Relaxed structures: amorphous SiO2/HfO2 with an oxide layer of 75% Nb and 25% U

Each slab has the added oxide between SiO2 below and HfO2 above. Learned potentials melted, quenched and relaxed it. DFT then relaxed only its middle, for up to 12 steps.

A slab (Hf24Nb6O117Si24U2), relaxed in r2SCAN:
173
Lattice="10.5 0 0 0 10.5 0 0 0 30" pbc="T T F"
O 7.008 1.477 5.271
O 7.602 4.289 5.304
O 7.91 9.407 5.356
O 3.692 1.853 5.471
O 8.846 6.849 5.529
O 3.615 4.779 5.571
O 2.352 7.379 5.646
O 5.194 10.15 5.675
O 0.074 8.82 5.879
Si 6.789 10.482 5.915
Si 7.038 2.917 6.041
O 2.514 9.981 5.973
Si 9.007 8.393 6.082
Si 3.836 0.393 6.225
Si 3.943 3.288 6.226
Si 7.943 5.652 6.176
Si 2.973 6.073 6.394
Si 1.629 8.667 6.367
O 6.534 6.389 6.488
O 5.534 3.272 6.581
O 1.665 5.462 7.145
O 8.116 2.613 7.207
O 4.109 6.675 7.4
O 2.869 3.189 7.455
O 8.678 5.124 7.54
O 6.96 10.434 7.536
O 8.649 8.45 7.68
O 3.984 0.674 7.83
O 0.127 3.354 7.759
Si 5.672 6.67 7.82
Si 1.584 4.051 7.923
O 1.655 8.47 7.993
Si 9.042 3.619 8.054
O 6.181 8.06 8.515
Si 7.398 9.168 8.456
O 5.913 5.393 8.788
Si 3.72 0.737 9.412
O 1.689 4.483 9.441
Si 1.376 9.186 9.411
O 10.402 9.866 9.482
O 8.766 3.415 9.615
O 2.38 10.405 9.701
O 7.852 9.626 9.942
O 3.484 2.228 9.998
O 4.946 0.033 10.236
Si 5.943 5.16 10.436
O 1.519 8.123 10.622
Si 9.297 9.789 10.665
Si 1.131 4.122 10.883
O 0.657 2.545 10.998
O 5.113 3.875 11.016
Si 8.812 4.215 11.029
O 7.473 5.096 11.014
O 5.288 6.457 11.11
O 10.266 4.992 11.154
Si 3.692 3.142 11.34
O 9.371 0.628 11.59
O 9.64 8.499 11.601
O 2.532 4.264 11.694
Si 5.086 10.141 11.803
Si 0.72 8.283 12.046
Si 10.067 1.993 12.094
O 8.898 3.108 12.219
O 5.773 8.729 12.152
Si 5.302 7.196 12.541
O 3.632 10 12.48
O 5.978 0.751 12.551
O 3.431 2.117 12.588
O 1.083 9.75 12.707
O 1.103 7.048 12.978
Nb 2.299 0.634 13.188
O 3.863 6.963 13.225
O 0.513 1.934 13.456
O 6.554 6.892 13.537
O 6.795 2.827 13.949
Si 6.266 1.323 14.029
Nb 2.375 6.367 14.344
O 9.233 8.251 14.36
O 1.649 4.719 14.534
O 4.664 4.596 14.646
U 7.35 8.457 14.739
O 7.351 0.34 14.771
O 2.49 0.471 14.939
O 5.004 1.493 15.051
O 7.776 5.109 15.146
Nb 0.539 2.911 15.43
O 1.325 7.859 15.38
O 5.703 8.65 15.369
U 6.02 3.908 15.625
O 9.864 1.637 15.933
O 3.375 6.67 15.96
O 10.018 4.229 16.21
Nb 10.087 8.184 16.241
O 1.989 2.501 16.478
O 8.191 7.321 16.462
O 8.83 9.618 16.507
Hf 3.669 1.315 16.559
O 7.429 2.993 16.701
Hf 8.001 0.949 16.783
Nb 8.559 5.411 16.783
Hf 2.687 8.164 17.049
O 10.332 6.497 17.14
O 3.696 9.873 17.149
O 4.725 2.98 17.234
O 6.423 5.523 17.329
O 0.781 9.303 17.324
O 6.281 0.343 17.517
O 1.931 7.255 18.64
O 8.954 0.897 18.688
O 3.757 1.24 18.713
O 8.85 5.029 18.702
O 4.412 7.975 18.658
O 3.799 4.696 18.858
Hf 5.27 6.086 18.915
Hf 5.029 10.066 18.97
O 9.471 8.129 19.055
Hf 10.383 9.891 19.087
Nb 4.713 2.854 19.236
Hf 0.174 6.205 19.292
O 0.985 4.445 19.442
O 6.159 4.171 19.698
O 6.011 1.561 19.915
O 6.838 9.597 19.936
O 6.798 6.613 20.103
O 1.448 9.594 20.107
Hf 7.866 1.03 20.429
Hf 7.92 4.681 20.442
Hf 2.781 8.118 20.438
Hf 2.578 4.838 20.511
Hf 8.027 8.125 20.494
O 8.707 2.855 20.829
O 3.731 3.071 20.843
O 4.035 6.368 20.847
O 4.141 9.627 20.801
O 9.227 6.304 20.928
O 1.414 6.539 20.906
O 9.21 9.95 20.917
O 2.749 1.138 22.573
O 7.998 1.121 22.573
O 2.749 4.632 22.567
O 7.999 4.622 22.567
O 2.748 8.14 22.57
O 7.998 8.124 22.571
O 0.028 1.131 22.769
O 5.278 1.129 22.766
O 0.028 4.629 22.768
O 5.278 4.629 22.762
O 0.026 8.134 22.77
O 5.278 8.132 22.765
Hf 4.166 6.381 23.048
Hf 4.163 2.88 23.052
Hf 9.414 2.878 23.054
Hf 9.416 6.378 23.053
Hf 4.161 9.881 23.055
Hf 9.412 9.881 23.057
Hf 1.498 1.134 24.16
Hf 6.747 1.124 24.157
Hf 1.503 4.631 24.155
Hf 6.751 4.624 24.152
Hf 1.5 8.134 24.157
Hf 6.749 8.124 24.155
O 2.796 2.887 24.528
O 8.043 2.873 24.525
O 2.799 6.384 24.521
O 8.048 6.368 24.526
O 2.794 9.885 24.53
O 8.043 9.869 24.531
O 0.353 2.883 24.585
O 5.602 2.877 24.58
O 0.358 6.383 24.58
O 5.605 6.378 24.576
O 0.351 9.886 24.586
O 5.601 9.877 24.583

A slab (Hf24Nb6O117Si24U2), relaxed in r2SCAN:
173
Lattice="10.5 0 0 0 10.5 0 0 0 30" pbc="T T F"
O 0.666 5.363 5.23
O 9.705 2.914 5.312
O 2.442 7.147 5.599
O 10.183 0.298 5.739
O 4.953 0.424 5.67
O 7.594 1.298 5.75
O 0.193 8.203 5.836
O 2.316 9.972 5.836
Si 10.303 4.247 6.045
Si 9.18 1.547 6.088
O 4.221 5.457 6.078
Si 0.956 6.766 6.053
O 5.508 2.968 6.205
O 6.653 5.391 6.343
O 4.506 8.368 6.298
Si 0.749 9.684 6.302
Si 6.073 1.426 6.352
Si 3.874 9.891 6.373
O 9.153 5.271 6.504
Si 3.725 6.947 6.535
Si 5.353 4.503 6.723
Si 7.882 5.614 7.349
O 0.578 3.699 7.367
O 8.361 9.781 7.604
O 9.308 1.839 7.687
O 0.909 6.389 7.652
O 6.154 0.969 7.918
O 0.769 9.697 7.935
O 3.804 10.355 7.937
O 7.91 7.113 7.999
O 3.369 6.848 8.132
O 5.13 4.514 8.344
Si 7.718 8.633 8.329
Si 10.492 2.656 8.462
O 7.689 4.542 8.57
O 1.204 1.643 8.84
Si 2.011 6.292 8.838
Si 4.909 0.551 8.887
O 2.185 4.631 9.065
Si 1.094 0.055 9.247
Si 6.316 4.661 9.435
O 6.673 8.617 9.52
O 4.339 1.943 9.644
O 9.878 3.311 9.816
O 2.347 9.829 10.006
O 6.162 6.105 10.111
O 5.003 10.225 10.253
O 10.349 10.447 10.281
O 6.192 3.517 10.539
O 1.922 6.446 10.488
Si 5.912 7.604 10.569
Si 2.233 4.753 10.684
O 4.324 7.924 10.684
Si 3.699 9.423 10.803
Si 4.737 2.887 10.916
O 3.629 4.058 11.164
Si 10.083 3.412 11.426
O 1.071 4.072 11.594
Si 10.092 0.278 11.837
O 9.925 1.891 12.035
O 6.692 7.836 11.967
O 9.039 4.404 12.186
O 3.416 9.849 12.321
O 8.838 9.827 12.274
O 5.035 2.21 12.384
O 0.791 10.192 12.748
O 6.444 0.094 12.85
O 3.865 6.305 12.963
O 6.602 5.146 13.06
Si 2.275 0.092 13.21
O 2.373 1.712 13.205
Nb 7.406 9.062 13.231
Si 8.169 5.182 13.344
Si 5.894 1.455 13.527
O 8.681 6.733 13.731
O 7.081 2.225 14.286
U 4.997 5.996 14.298
O 5.59 8.524 14.286
O 4.825 0.994 14.709
O 3.919 4.121 14.737
O 2.647 10.099 14.706
Hf 3.251 2.352 14.836
O 8.55 4.557 14.842
O 8.12 9.492 14.945
Nb 4.36 9.382 15.437
Hf 9.493 6.322 15.647
O 3.674 7.488 15.643
O 6.098 5.858 15.719
O 0.778 7.287 15.71
O 9.536 2.168 15.795
U 7.838 2.796 16.224
O 1.963 2.164 16.275
O 5.582 9.693 16.741
O 6.174 3.122 16.768
O 8.662 7.639 16.775
Nb 8.551 9.557 16.803
Nb 2.183 7.532 16.861
O 10.186 10.286 16.917
O 10.049 4.964 16.98
O 2.939 9.358 17.062
O 7.507 0.683 17.265
Hf 0.435 1.761 17.369
O 2.509 5.789 17.566
O 9.102 2.589 18.445
O 7.706 4.765 18.411
O 4.375 0.899 18.726
O 1.536 8.155 18.67
O 7.849 9.103 18.711
Hf 6.12 10.279 18.674
O 1.235 0.654 18.844
O 1.094 3.221 18.767
Hf 9.883 4.649 18.907
O 4.663 6.111 18.92
O 4.536 3.704 18.988
O 4.654 8.859 18.972
Hf 2.856 9.979 19.102
Nb 2.948 5.019 19.299
Nb 6.179 4.912 19.352
O 1.082 5.495 19.69
O 9.447 6.527 19.762
O 6.532 1.248 20.088
Hf 4.573 2.157 20.334
Hf 8.411 2.132 20.406
O 6.59 6.446 20.416
Hf 0.967 7.39 20.421
Hf 4.721 7.59 20.437
Hf 8.187 7.941 20.356
Hf 1.179 2.029 20.457
O 2.919 1.004 20.726
O 9.91 1.042 20.738
O 3.024 6.324 20.683
O 2.838 3.577 20.811
O 6.395 3.701 20.809
O 9.736 3.684 20.828
O 2.822 8.817 20.835
O 9.951 8.755 20.899
O 6.351 8.957 20.884
O 1.127 2.476 22.523
O 4.629 2.473 22.519
O 8.128 2.477 22.518
O 1.135 7.726 22.505
O 4.629 7.725 22.516
O 8.129 7.727 22.509
O 1.135 5.001 22.708
O 4.632 5.001 22.709
O 8.132 5.004 22.706
O 1.133 10.256 22.702
O 4.634 10.252 22.715
O 8.131 10.254 22.709
Hf 2.883 3.885 23.002
Hf 6.382 3.887 22.997
Hf 9.881 3.889 23.003
Hf 2.881 9.138 22.994
Hf 6.383 9.139 22.999
Hf 9.882 9.142 22.988
Hf 1.131 1.221 24.103
Hf 4.633 1.224 24.104
Hf 8.132 1.226 24.102
Hf 1.135 6.478 24.091
Hf 4.633 6.472 24.099
Hf 8.133 6.477 24.094
O 2.878 0.075 24.523
O 6.385 0.076 24.53
O 9.884 0.077 24.52
O 2.881 2.518 24.478
O 6.38 2.518 24.473
O 9.875 2.521 24.48
O 2.884 5.327 24.524
O 6.383 5.325 24.522
O 9.884 5.332 24.522
O 2.877 7.77 24.469
O 6.385 7.767 24.471
O 9.883 7.772 24.459

A slab (Hf24Nb6O117Si24U2), relaxed in r2SCAN:
173
Lattice="10.5 0 0 0 10.5 0 0 0 30" pbc="T T F"
O 9.567 7.525 5.122
O 6.724 8.22 5.101
O 1.742 6.793 5.578
O 4.538 7.1 5.622
Si 8.147 7.855 5.89
Si 5.357 8.448 6.039
Si 0.199 6.823 6.1
O 7.968 3.675 6.27
O 10.166 5.298 6.35
Si 3.17 6.574 6.35
O 4.016 9.436 6.381
O 6.979 1.038 6.563
O 5.403 3.307 6.551
O 3.407 5.007 6.602
O 7.877 6.436 6.734
O 8.493 9.266 6.672
Si 6.842 2.643 6.898
Si 8.683 5.002 6.956
O 6.141 8.973 7.396
Si 7.304 10.127 7.384
Si 4.506 4.257 7.517
O 0.11 7.643 7.502
O 3.148 7.397 7.755
Si 3.329 9.028 7.829
O 1.824 9.548 8.079
O 5.345 5.358 8.431
O 6.963 2.756 8.508
O 3.683 3.305 8.528
O 8.854 4.557 8.529
O 1.027 4.013 8.664
Si 0.592 8.653 8.666
O 7.638 0.006 8.91
O 4.172 9.455 9.145
O 10.077 9.801 9.149
O 9.391 1.949 9.156
Si 8.367 3.217 9.243
Si 2.401 3.885 9.389
Si 9.023 0.428 9.629
O 3.053 5.307 9.937
Si 4.62 5.635 9.874
O 0.83 7.682 9.953
O 4.79 7.169 10.23
Si 4.748 8.735 10.477
O 2.326 2.945 10.731
O 8.827 7.878 10.729
O 8.253 3.57 10.832
O 6.307 9.079 10.895
O 5.413 4.717 10.984
O 8.733 0.473 11.271
Si 10.4 7.908 11.25
Si 7.428 8.089 11.524
O 3.757 9.059 11.736
O 0.444 9.359 11.768
O 6.709 6.763 12.032
Si 1.565 2.961 12.116
O 0.21 3.898 12.098
Si 9.087 3.751 12.214
O 1.141 1.416 12.388
O 0.084 6.893 12.497
Nb 6.248 5.011 12.625
Si 8.677 0.874 12.846
O 8.072 8.677 12.92
Si 0.854 10.431 12.879
O 8.176 4.801 13.048
O 8.941 2.412 13.105
Si 3.247 8.721 13.228
O 5.646 3.163 13.268
O 2.622 3.429 13.296
O 2.508 7.287 13.425
O 9.921 0.1 13.706
O 2.119 9.835 13.69
O 7.466 0.42 13.826
O 4.91 5.448 13.835
O 4.529 8.767 14.203
Nb 0.838 6.871 14.294
Nb 4.205 3.569 14.356
O 0.422 5.113 14.81
O 9.864 7.93 14.814
U 8.207 9.173 14.803
O 6.735 7.686 15.097
O 4.228 1.94 15.289
Si 5.237 8.186 15.525
O 8.289 3.566 15.905
O 3.06 4.517 15.967
O 1.604 7.529 15.994
Nb 10.127 3.874 16.05
O 5.555 4.28 16.119
O 0.322 2.207 16.18
O 4.472 7.066 16.401
O 3.185 9.601 16.427
O 5.683 9.433 16.518
O 8.346 9.534 16.672
Nb 4.234 0.665 16.817
O 6.327 1.525 16.81
Si 1.879 8.787 16.982
Nb 6.783 3.207 17.053
O 0.664 9.853 17.073
O 2.704 1.492 17.395
U 3.999 5.328 17.457
O 10.254 4.449 17.743
Hf 0.771 1.131 17.894
O 7.129 6.786 17.868
Hf 6.997 8.664 18.037
O 2.17 8.333 18.525
O 4.825 0.603 18.567
O 7.863 3.736 18.622
O 5.34 3.756 18.598
O 2.369 5.402 18.587
O 9.354 1.434 18.812
O 1.159 2.851 19.197
O 4.961 6.134 19.348
Hf 7.051 5.488 19.44
O 5.507 8.825 19.43
O 8.501 8.986 19.386
Hf 9.73 3.517 19.573
O 1.516 0.326 19.772
O 8.965 5.747 19.868
O 6.528 1.742 20.433
Hf 1.743 8.839 20.36
Hf 5.209 0.188 20.464
Hf 5.133 3.21 20.548
Hf 1.82 5.597 20.522
O 0.486 7.2 20.541
Hf 8.746 0.448 20.559
O 3.752 1.708 20.824
Hf 4.976 7.514 20.836
Hf 8.972 7.57 20.807
Hf 1.684 1.993 20.918
O 6.979 7.044 20.876
O 3.011 7.143 20.918
O 10.085 1.941 21.108
O 3.303 4.251 21.134
O 0.28 4.392 21.119
O 6.654 4.366 21.135
O 3.617 9.48 21.164
O 10.21 9.525 21.171
O 7.009 9.876 21.246
O 1.673 0.552 22.778
O 5.184 0.553 22.775
O 8.678 0.559 22.775
O 1.681 5.801 22.77
O 5.176 5.804 22.773
O 8.677 5.806 22.77
O 1.679 3.272 22.966
O 5.177 3.274 22.962
O 8.678 3.279 22.97
O 1.676 8.524 22.967
O 5.177 8.526 22.972
O 8.677 8.529 22.966
Hf 3.428 4.39 23.253
Hf 6.927 4.393 23.253
Hf 10.429 4.391 23.253
Hf 3.427 9.638 23.258
Hf 6.927 9.644 23.26
Hf 10.427 9.644 23.259
Hf 1.677 1.805 24.361
Hf 5.178 1.807 24.357
Hf 8.677 1.806 24.361
Hf 1.676 7.052 24.356
Hf 5.176 7.053 24.359
Hf 8.676 7.056 24.355
O 3.429 0.51 24.727
O 6.931 0.512 24.735
O 10.425 0.511 24.736
O 3.427 5.758 24.728
O 6.926 5.761 24.727
O 10.429 5.76 24.724
O 3.428 2.952 24.783
O 6.925 2.955 24.782
O 10.428 2.954 24.784
O 3.424 8.2 24.786
O 6.927 8.202 24.785
O 10.425 8.201 24.783

A slab (Hf24Nb6O117Si24U2), relaxed in r2SCAN:
173
Lattice="10.5 0 0 0 10.5 0 0 0 30" pbc="T T F"
O 8.241 4.316 5.215
O 5.349 4.508 5.347
O 0.232 5.026 5.334
O 10.277 2.437 5.736
O 2.716 5.594 5.748
O 0.695 7.567 5.804
Si 9.689 3.949 5.92
Si 6.854 4.629 6.029
O 0.072 10.287 5.983
O 8.18 1.117 6.177
Si 1.188 6.043 6.152
O 2.595 9.152 6.163
Si 3.985 4.705 6.273
O 5.634 1.477 6.396
Si 9.772 1.103 6.535
O 3.477 3.138 6.511
O 6.851 6.189 6.539
Si 0.996 9.025 6.471
O 5.046 8.304 6.976
Si 7.044 1.832 7.091
Si 4.295 1.884 7.209
O 6.988 3.467 7.181
Si 3.743 9.258 7.313
O 3.729 0.395 7.526
O 9.613 4.097 7.548
O 4.532 5.652 7.523
Si 5.669 6.847 7.479
O 0.929 5.877 7.763
O 0.747 9.041 8.082
O 9.845 1.242 8.186
O 7.288 1.22 8.588
O 4.702 2.615 8.593
Si 10.188 5.199 8.586
O 3.22 8.6 8.706
O 8.946 6.193 8.87
O 6.398 7.083 8.904
Si 8.719 1.094 9.35
Si 1.737 8.805 9.343
Si 7.643 6.562 9.778
O 0.434 4.95 10.03
O 8.723 10.118 10.026
Si 4.759 2.68 10.232
O 1.255 7.53 10.193
O 1.862 10.114 10.291
O 8.93 2.246 10.451
O 4.424 4.287 10.56
O 6.912 5.378 10.654
O 8.121 7.742 10.72
O 3.72 1.502 10.778
O 6.132 2.457 11.04
Si 0.852 6.196 11.002
Si 8.016 9.313 11.248
Si 2.959 0.181 11.344
Si 5.414 5.35 11.304
O 4.896 6.918 11.407
O 6.371 9.274 11.389
O 3.868 9.401 11.83
O 10.034 6.467 11.9
Si 5.154 8.428 11.984
O 2.062 5.941 12.07
O 7.774 0.551 12.257
U 7.908 2.397 12.312
O 9.057 9.031 12.514
O 2.081 0.641 12.643
O 8.153 4.118 12.693
O 2.216 3.423 12.929
O 5.443 4.832 12.866
Si 9.557 7.566 12.949
O 10.02 2.152 13.211
Nb 1.248 2.034 13.592
O 5.583 8.129 13.6
Nb 2.219 5.249 13.831
O 8.275 6.941 13.799
O 0.349 7.823 13.919
Si 5.489 4.321 14.388
O 0.639 5.054 14.42
O 6.248 2.848 14.563
Nb 6.787 7.346 14.793
O 2.695 9.666 14.817
O 3.942 4.112 14.883
O 5.195 0.34 15.123
O 2.801 6.699 15.095
O 6.234 5.555 15.206
O 10.485 10.365 15.235
Nb 1.077 8.857 15.296
O 1.601 2.462 15.44
Si 6.216 1.507 15.588
O 7.699 0.919 15.725
O 7.543 8.551 15.954
Hf 3.927 9.89 16.335
Hf 8.906 10.051 16.536
O 10.281 8.321 16.699
U 3.036 3.059 16.782
O 2.285 4.771 16.907
O 4.869 8.159 16.926
O 3.105 1.171 16.96
O 5.575 1.981 17.011
Hf 3.244 6.705 17.039
O 2.236 8.618 17.034
O 4.798 5.139 17.38
O 9.661 1.187 17.668
O 1.751 6.694 18.514
O 1.631 2.778 18.565
Hf 0.408 8.314 18.646
O 9.045 9.379 18.555
O 4.093 10.155 18.709
O 6.608 10.231 18.7
O 4.107 3.153 18.832
O 6.661 6.648 18.803
O 6.611 3.416 18.882
O 1.129 10.322 18.895
Hf 5.551 1.495 19.019
O 9.796 6.403 19.032
O 4.192 6.817 19.034
Nb 0.251 1.55 19.059
O 9.756 3.597 19.073
Nb 5.499 5.042 19.08
Hf 5.452 8.502 19.055
Si 10.429 4.996 19.626
Hf 8.099 10.093 20.219
Hf 2.797 3.11 20.344
Hf 8.033 3.285 20.342
O 1.443 4.88 20.273
Hf 2.729 6.726 20.343
Hf 8.101 6.801 20.345
Hf 2.755 10.203 20.316
O 7.03 1.491 20.44
O 1.675 8.428 20.404
O 6.895 8.471 20.541
O 9.51 1.395 20.599
O 4.228 1.448 20.723
O 1.677 1.467 20.702
O 4.155 4.922 20.69
O 6.976 5.037 20.658
O 9.436 8.436 20.814
O 4.197 8.561 20.782
O 9.428 5.019 20.93
O 3.051 3.219 22.448
O 8.301 3.212 22.449
O 3.05 6.714 22.448
O 8.3 6.716 22.448
O 3.049 10.213 22.447
O 8.299 10.215 22.449
O 0.331 3.214 22.644
O 5.579 3.214 22.646
O 0.328 6.71 22.645
O 5.579 6.716 22.643
O 0.326 10.213 22.645
O 5.58 10.215 22.645
Hf 4.467 1.464 22.929
Hf 9.715 1.464 22.931
Hf 4.465 4.965 22.931
Hf 9.715 4.961 22.931
Hf 4.465 8.465 22.93
Hf 9.714 8.461 22.93
Hf 1.803 3.213 24.034
Hf 7.053 3.213 24.035
Hf 1.802 6.711 24.034
Hf 7.051 6.714 24.033
Hf 1.801 10.212 24.032
Hf 7.053 10.214 24.035
O 3.099 1.465 24.4
O 8.35 1.467 24.406
O 3.099 4.967 24.407
O 8.347 4.965 24.403
O 3.1 8.463 24.405
O 8.35 8.464 24.407
O 0.658 1.464 24.457
O 5.907 1.463 24.46
O 0.656 4.962 24.461
O 5.906 4.965 24.458
O 0.658 8.462 24.455
O 5.908 8.466 24.457

A slab (Hf24Nb6O117Si24U2), relaxed in r2SCAN:
173
Lattice="10.5 0 0 0 10.5 0 0 0 30" pbc="T T F"
O 6.974 1.133 5.215
O 1.548 0.157 5.44
O 4.211 0.313 5.396
O 9.504 0.503 5.406
O 8.792 3.213 5.405
Si 8.408 1.641 5.804
O 10.424 8.464 5.933
Si 5.689 0.572 6.066
Si 2.854 0.858 6.112
O 9.564 5.928 6.054
Si 0.152 10.073 6.099
O 3.076 2.492 6.187
O 7.142 5.053 6.332
Si 8.686 4.574 6.351
O 6.045 9.573 6.561
Si 9.586 7.378 6.831
O 4.683 4.481 6.949
O 8.088 7.968 6.93
O 5.433 1.809 7.103
Si 4.251 2.934 7.248
O 8.391 1.663 7.439
Si 5.97 5.375 7.396
O 5.741 6.997 7.475
Si 6.633 8.383 7.473
O 2.651 0.529 7.722
O 0.215 10.229 7.735
O 0.504 2.255 7.777
O 9.149 4.119 7.845
Si 9.465 2.589 8.241
Si 1.196 0.878 8.356
O 10.138 7.206 8.364
O 3.826 2.789 8.788
O 6.43 4.784 8.832
O 6.766 9.087 8.915
O 1.082 5.422 9.679
O 9.316 2.397 9.821
Si 0.243 6.813 9.84
O 0.837 0.757 9.957
O 8.777 10.343 9.996
Si 7.42 9.519 10.312
Si 3.909 2.798 10.381
Si 6.136 4.917 10.404
Si 9.792 0.996 10.519
O 1.21 7.992 10.566
O 2.404 3.258 10.739
O 5.055 3.833 10.867
Si 1.88 4.757 10.93
O 9.585 6.324 10.902
O 4.282 1.398 11.04
O 3.159 5.719 11.026
O 5.596 6.377 10.953
O 7.564 4.591 11.052
O 6.21 10.209 11.105
O 7.889 8.301 11.28
Si 8.71 5.375 11.861
Si 4.256 6.48 11.873
Si 5.487 0.85 11.995
Si 1.861 8.502 12.028
O 9.548 1.195 12.079
O 3.484 7.935 12.144
O 6.66 1.893 12.322
O 1.082 4.787 12.308
O 2.189 9.947 12.716
O 9.263 4.197 12.824
Si 7.654 7.93 12.825
O 7.895 6.301 12.955
O 0.754 7.866 13.041
Hf 8.377 2.368 13.161
O 4.795 0.206 13.303
O 6.153 8.164 13.298
O 2.096 2.266 13.43
O 4.586 5.889 13.36
O 8.794 8.563 13.773
Nb 0.733 4.058 14.065
Si 10.364 8.655 14.148
Hf 4.485 8.917 14.096
O 6.605 3.741 14.213
O 0.088 10.282 14.172
Nb 1.942 0.721 14.302
O 10.228 2.47 14.342
O 2.518 4.755 14.542
Si 3.63 5.856 14.767
O 7.998 1.492 14.936
O 10.358 5.63 14.856
O 3.164 7.405 14.927
U 6.842 5.352 15.054
O 3.007 9.792 15.384
O 3.271 1.716 15.643
O 7.375 7.024 15.605
O 0.371 8.174 15.599
O 5.557 9.187 15.769
Nb 9.597 0.786 15.86
O 4.785 5.638 15.892
O 8.452 4.308 15.982
O 1.034 0.958 16.096
O 0.888 3.785 16.177
O 5.852 1.481 16.36
O 8.713 9.762 16.445
Nb 7.293 2.547 16.741
Hf 4.401 0.166 16.784
Nb 1.945 8.097 16.786
U 10.179 5.485 16.891
Nb 2.273 2.671 17.036
O 6.334 4.167 17.012
O 1.846 6.319 17.006
O 9.204 1.986 17.142
Hf 7.074 8.684 17.128
O 3.342 4.015 17.593
O 8.804 6.82 17.825
O 3.423 8.861 17.844
O 6.192 7.076 18.006
O 3.478 1.334 18.19
O 0.794 8.427 18.224
O 5.898 10.057 18.172
Hf 4.959 5.101 18.298
O 1.044 2.345 18.41
O 10.255 4.758 18.548
O 7.25 2.199 18.559
O 7.858 9.01 19.135
O 3.901 6.34 19.325
Hf 7.61 6.943 19.528
O 4.972 3.489 19.598
O 6.92 5.09 19.652
Hf 3.783 8.202 19.831
O 0.018 0.005 19.994
Hf 3.971 1.758 20.058
Hf 0.274 1.894 20.118
Hf 7.078 3.211 20.235
Hf 0.216 8.59 20.163
Hf 6.388 9.966 20.161
O 4.359 10.211 20.151
O 5.795 7.999 20.555
O 8.943 2.428 20.725
O 9.229 7.354 20.726
O 2.018 7.9 20.692
O 5.925 1.545 20.8
O 2.157 2.012 20.81
O 0.355 3.561 22.417
O 3.847 3.561 22.414
O 7.359 3.559 22.417
O 0.354 8.809 22.41
O 3.851 8.809 22.409
O 7.359 8.809 22.411
O 0.352 1.033 22.612
O 3.849 1.032 22.609
O 7.355 1.031 22.606
O 0.351 6.28 22.61
O 3.853 6.281 22.61
O 7.351 6.279 22.606
Hf 2.101 2.148 22.901
Hf 5.602 2.146 22.893
Hf 9.104 2.149 22.898
Hf 2.101 7.395 22.891
Hf 5.603 7.396 22.894
Hf 9.102 7.397 22.892
Hf 0.351 4.81 24.003
Hf 3.85 4.809 24.001
Hf 7.352 4.812 24
Hf 0.352 10.057 23.997
Hf 3.851 10.056 23.996
Hf 7.354 10.06 23.996
O 2.101 0.703 24.427
O 5.603 0.705 24.419
O 9.101 0.707 24.426
O 2.104 3.513 24.377
O 5.599 3.514 24.365
O 9.107 3.515 24.375
O 2.1 5.957 24.424
O 5.603 5.957 24.427
O 9.098 5.958 24.424
O 2.104 8.76 24.366
O 5.603 8.764 24.365
O 9.105 8.763 24.367
